Relaxed structures: AgGa3As2Se2

Biaxial strain was applied to AgGa3As2Se2 in the (110) plane. Positive strain is tensile. Indices refer to the conventional cell of the ordered crystal (P-4m2). The atoms and the rest of the lattice relaxed, so that the only stress is the imposed one.

AgGa3As2Se2 (P-4m2), relaxed in SCAN (VASP):
{"group": "P-4m2", "cell": {"a": 3.997, "c": 11.879}, "sites": [["Ag", "1a", 0, 0, 0], ["As", "2g", 0, 0.5, 0.3805], ["Ga", "1d", 0, 0, 0.5], ["Ga", "2f", 0.5, 0.5, 0.2621], ["Se", "2g", 0, 0.5, 0.8573]]}

AgGa3As2Se2 (P-4m2), relaxed in CAM-B3LYP (our DFT code):
{"group": "P-4m2", "cell": {"a": 4.003, "c": 12.044}, "sites": [["Ag", "1a", 0, 0, 0], ["As", "2g", 0, 0.5, 0.3821], ["Ga", "1d", 0, 0, 0.5], ["Ga", "2f", 0.5, 0.5, 0.2651], ["Se", "2g", 0, 0.5, 0.8521]]}

AgGa3As2Se2 (P-4m2), -1.2% biaxial strain in the (110) plane, relaxed in HSE06 (our DFT code):
{"group": "C222", "cell": {"a": 5.599, "b": 5.739, "c": 11.853}, "sites": [["Ag", "2a", 0, 0, 0], ["As", "4k", 0.25, 0.25, 0.6188], ["Ga", "2d", 0, 0, 0.5], ["Ga", "4j", 0, 0.5, 0.2633], ["Se", "4k", 0.25, 0.25, 0.1449]]}

AgGa3As2Se2 (P-4m2), -1.2% biaxial strain in the (110) plane, relaxed in PBEsol (our DFT code):
{"group": "C222", "cell": {"a": 5.585, "b": 5.732, "c": 11.659}, "sites": [["Ag", "2a", 0, 0, 0], ["As", "4k", 0.25, 0.25, 0.6202], ["Ga", "2d", 0, 0, 0.5], ["Ga", "4j", 0, 0.5, 0.2606], ["Se", "4k", 0.25, 0.25, 0.1397]]}

AgGa3As2Se2 (P-4m2), -1.2% biaxial strain in the (110) plane, relaxed in r2SCAN (our DFT code):
{"group": "C222", "cell": {"a": 5.582, "b": 5.723, "c": 11.819}, "sites": [["Ag", "2a", 0, 0, 0], ["As", "4k", 0.25, 0.25, 0.6188], ["Ga", "2d", 0, 0, 0.5], ["Ga", "4j", 0, 0.5, 0.2633], ["Se", "4k", 0.25, 0.25, 0.1442]]}

AgGa3As2Se2 (P-4m2), -1.2% biaxial strain in the (110) plane, relaxed in SCAN (VASP):
{"group": "C222", "cell": {"a": 5.583, "b": 5.717, "c": 11.764}, "sites": [["Ag", "2a", 0, 0, 0], ["As", "4k", 0.25, 0.25, 0.6196], ["Ga", "2d", 0, 0, 0.5], ["Ga", "4j", 0, 0.5, 0.2619], ["Se", "4k", 0.25, 0.25, 0.1422]]}

AgGa3As2Se2 (P-4m2), -1.2% biaxial strain in the (110) plane, relaxed in CAM-B3LYP (our DFT code):
{"group": "C222", "cell": {"a": 5.593, "b": 5.728, "c": 11.898}, "sites": [["Ag", "2a", 0, 0, 0], ["As", "4k", 0.25, 0.25, 0.6182], ["Ga", "2d", 0, 0, 0.5], ["Ga", "4j", 0, 0.5, 0.2645], ["Se", "4k", 0.25, 0.25, 0.147]]}

AgGa3As2Se2 (P-4m2), -1.2% biaxial strain in the (110) plane, relaxed in LDA (CP2K):
{"group": "C222", "cell": {"a": 5.55, "b": 5.698, "c": 11.563}, "sites": [["Ag", "2a", 0, 0, 0], ["As", "4k", 0.25, 0.25, 0.6204], ["Ga", "2d", 0, 0, 0.5], ["Ga", "4j", 0, 0.5, 0.2602], ["Se", "4k", 0.25, 0.25, 0.1389]]}

AgGa3As2Se2 (P-4m2), +1.2% biaxial strain in the (110) plane, relaxed in HSE06 (our DFT code):
{"group": "C222", "cell": {"a": 5.595, "b": 5.735, "c": 12.14}, "sites": [["Ag", "2a", 0, 0, 0], ["As", "4k", 0.25, 0.25, 0.3818], ["Ga", "2d", 0, 0, 0.5], ["Ga", "4j", 0, 0.5, 0.2644], ["Se", "4k", 0.25, 0.25, 0.8533]]}

AgGa3As2Se2 (P-4m2), +1.2% biaxial strain in the (110) plane, relaxed in PBEsol (our DFT code):
{"group": "C222", "cell": {"a": 5.571, "b": 5.72, "c": 11.942}, "sites": [["Ag", "2a", 0, 0, 0], ["As", "4k", 0.25, 0.25, 0.3802], ["Ga", "2d", 0, 0, 0.5], ["Ga", "4j", 0, 0.5, 0.2613], ["Se", "4k", 0.25, 0.25, 0.8592]]}

AgGa3As2Se2 (P-4m2), +1.2% biaxial strain in the (110) plane, relaxed in r2SCAN (our DFT code):
{"group": "C222", "cell": {"a": 5.574, "b": 5.718, "c": 12.106}, "sites": [["Ag", "2a", 0, 0, 0], ["As", "4k", 0.25, 0.25, 0.3817], ["Ga", "2d", 0, 0, 0.5], ["Ga", "4j", 0, 0.5, 0.2643], ["Se", "4k", 0.25, 0.25, 0.8542]]}

AgGa3As2Se2 (P-4m2), +1.2% biaxial strain in the (110) plane, relaxed in SCAN (VASP):
{"group": "C222", "cell": {"a": 5.58, "b": 5.718, "c": 12.05}, "sites": [["Ag", "2a", 0, 0, 0], ["As", "4k", 0.25, 0.25, 0.3811], ["Ga", "2d", 0, 0, 0.5], ["Ga", "4j", 0, 0.5, 0.2632], ["Se", "4k", 0.25, 0.25, 0.856]]}

AgGa3As2Se2 (P-4m2), +1.2% biaxial strain in the (110) plane, relaxed in CAM-B3LYP (our DFT code):
{"group": "C222", "cell": {"a": 5.594, "b": 5.729, "c": 12.187}, "sites": [["Ag", "2a", 0, 0, 0], ["As", "4k", 0.25, 0.25, 0.3825], ["Ga", "2d", 0, 0, 0.5], ["Ga", "4j", 0, 0.5, 0.2657], ["Se", "4k", 0.25, 0.25, 0.8511]]}

AgGa3As2Se2 (P-4m2), +1.2% biaxial strain in the (110) plane, relaxed in LDA (CP2K):
{"group": "C222", "cell": {"a": 5.536, "b": 5.685, "c": 11.844}, "sites": [["Ag", "2a", 0, 0, 0], ["As", "4k", 0.25, 0.25, 0.38], ["Ga", "2d", 0, 0, 0.5], ["Ga", "4j", 0, 0.5, 0.2609], ["Se", "4k", 0.25, 0.25, 0.86]]}

AgGa3As2Se2 (P-4m2), +2.4% biaxial strain in the (110) plane, relaxed in HSE06 (our DFT code):
{"group": "C222", "cell": {"a": 5.522, "b": 5.803, "c": 12.284}, "sites": [["Ag", "2a", 0, 0, 0], ["As", "4k", 0.25, 0.25, 0.3821], ["Ga", "2d", 0, 0, 0.5], ["Ga", "4j", 0, 0.5, 0.265], ["Se", "4k", 0.25, 0.25, 0.8524]]}

AgGa3As2Se2 (P-4m2), +2.4% biaxial strain in the (110) plane, relaxed in PBEsol (our DFT code):
{"group": "C222", "cell": {"a": 5.492, "b": 5.788, "c": 12.084}, "sites": [["Ag", "2a", 0, 0, 0], ["As", "4k", 0.25, 0.25, 0.3804], ["Ga", "2d", 0, 0, 0.5], ["Ga", "4j", 0, 0.5, 0.2616], ["Se", "4k", 0.25, 0.25, 0.8586]]}

AgGa3As2Se2 (P-4m2), +2.4% biaxial strain in the (110) plane, relaxed in r2SCAN (our DFT code):
{"group": "C222", "cell": {"a": 5.498, "b": 5.785, "c": 12.25}, "sites": [["Ag", "2a", 0, 0, 0], ["As", "4k", 0.25, 0.25, 0.382], ["Ga", "2d", 0, 0, 0.5], ["Ga", "4j", 0, 0.5, 0.2647], ["Se", "4k", 0.25, 0.25, 0.8534]]}

AgGa3As2Se2 (P-4m2), +2.4% biaxial strain in the (110) plane, relaxed in LDA (GPAW):
{"group": "C222", "cell": {"a": 5.456, "b": 5.757, "c": 11.948}, "sites": [["Ag", "2a", 0, 0, 0], ["As", "4k", 0.25, 0.25, 0.3796], ["Ga", "2d", 0, 0, 0.5], ["Ga", "4j", 0, 0.5, 0.26], ["Se", "4k", 0.25, 0.25, 0.861]]}

AgGa3As2Se2 (P-4m2), +2.4% biaxial strain in the (110) plane, relaxed in SCAN (VASP):
{"group": "C222", "cell": {"a": 5.498, "b": 5.786, "c": 12.192}, "sites": [["Ag", "2a", 0, 0, 0], ["As", "4k", 0.25, 0.25, 0.3812], ["Ga", "2d", 0, 0, 0.5], ["Ga", "4j", 0, 0.5, 0.2633], ["Se", "4k", 0.25, 0.25, 0.8556]]}

AgGa3As2Se2 (P-4m2), +2.4% biaxial strain in the (110) plane, relaxed in CAM-B3LYP (our DFT code):
{"group": "C222", "cell": {"a": 5.526, "b": 5.797, "c": 12.332}, "sites": [["Ag", "2a", 0, 0, 0], ["As", "4k", 0.25, 0.25, 0.3828], ["Ga", "2d", 0, 0, 0.5], ["Ga", "4j", 0, 0.5, 0.2663], ["Se", "4k", 0.25, 0.25, 0.8501]]}

AgGa3As2Se2 (P-4m2), +2.4% biaxial strain in the (110) plane, other dimensions held, relaxed in HSE06 (our DFT code):
{"group": "C222", "cell": {"a": 5.667, "b": 5.803, "c": 12.284}, "sites": [["Ag", "2a", 0, 0, 0], ["As", "4k", 0.25, 0.25, 0.3823], ["Ga", "2d", 0, 0, 0.5], ["Ga", "4j", 0, 0.5, 0.2655], ["Se", "4k", 0.25, 0.25, 0.8517]]}

AgGa3As2Se2 (P-4m2), +2.4% biaxial strain in the (110) plane, other dimensions held, relaxed in PBEsol (our DFT code):
{"group": "C222", "cell": {"a": 5.652, "b": 5.788, "c": 12.084}, "sites": [["Ag", "2a", 0, 0, 0], ["As", "4k", 0.25, 0.25, 0.3805], ["Ga", "2d", 0, 0, 0.5], ["Ga", "4j", 0, 0.5, 0.2617], ["Se", "4k", 0.25, 0.25, 0.8584]]}

AgGa3As2Se2 (P-4m2), +2.4% biaxial strain in the (110) plane, other dimensions held, relaxed in r2SCAN (our DFT code):
{"group": "C222", "cell": {"a": 5.65, "b": 5.785, "c": 12.25}, "sites": [["Ag", "2a", 0, 0, 0], ["As", "4k", 0.25, 0.25, 0.3821], ["Ga", "2d", 0, 0, 0.5], ["Ga", "4j", 0, 0.5, 0.2651], ["Se", "4k", 0.25, 0.25, 0.8528]]}

AgGa3As2Se2 (P-4m2), +2.4% biaxial strain in the (110) plane, other dimensions held, relaxed in SCAN (VASP):
{"group": "C222", "cell": {"a": 5.651, "b": 5.786, "c": 12.192}, "sites": [["Ag", "2a", 0, 0, 0], ["As", "4k", 0.25, 0.25, 0.3812], ["Ga", "2d", 0, 0, 0.5], ["Ga", "4j", 0, 0.5, 0.2633], ["Se", "4k", 0.25, 0.25, 0.8555]]}

AgGa3As2Se2 (P-4m2), +2.4% biaxial strain in the (110) plane, other dimensions held, relaxed in CAM-B3LYP (our DFT code):
{"group": "C222", "cell": {"a": 5.661, "b": 5.797, "c": 12.332}, "sites": [["Ag", "2a", 0, 0, 0], ["As", "4k", 0.25, 0.25, 0.383], ["Ga", "2d", 0, 0, 0.5], ["Ga", "4j", 0, 0.5, 0.2668], ["Se", "4k", 0.25, 0.25, 0.8494]]}

AgGa3As2Se2 (P-4m2), +2.4% biaxial strain in the (110) plane, other dimensions held, relaxed in LDA (CP2K):
{"group": "C222", "cell": {"a": 5.617, "b": 5.752, "c": 11.984}, "sites": [["Ag", "2a", 0, 0, 0], ["As", "4k", 0.25, 0.25, 0.3802], ["Ga", "2d", 0, 0, 0.5], ["Ga", "4j", 0, 0.5, 0.2612], ["Se", "4k", 0.25, 0.25, 0.8595]]}
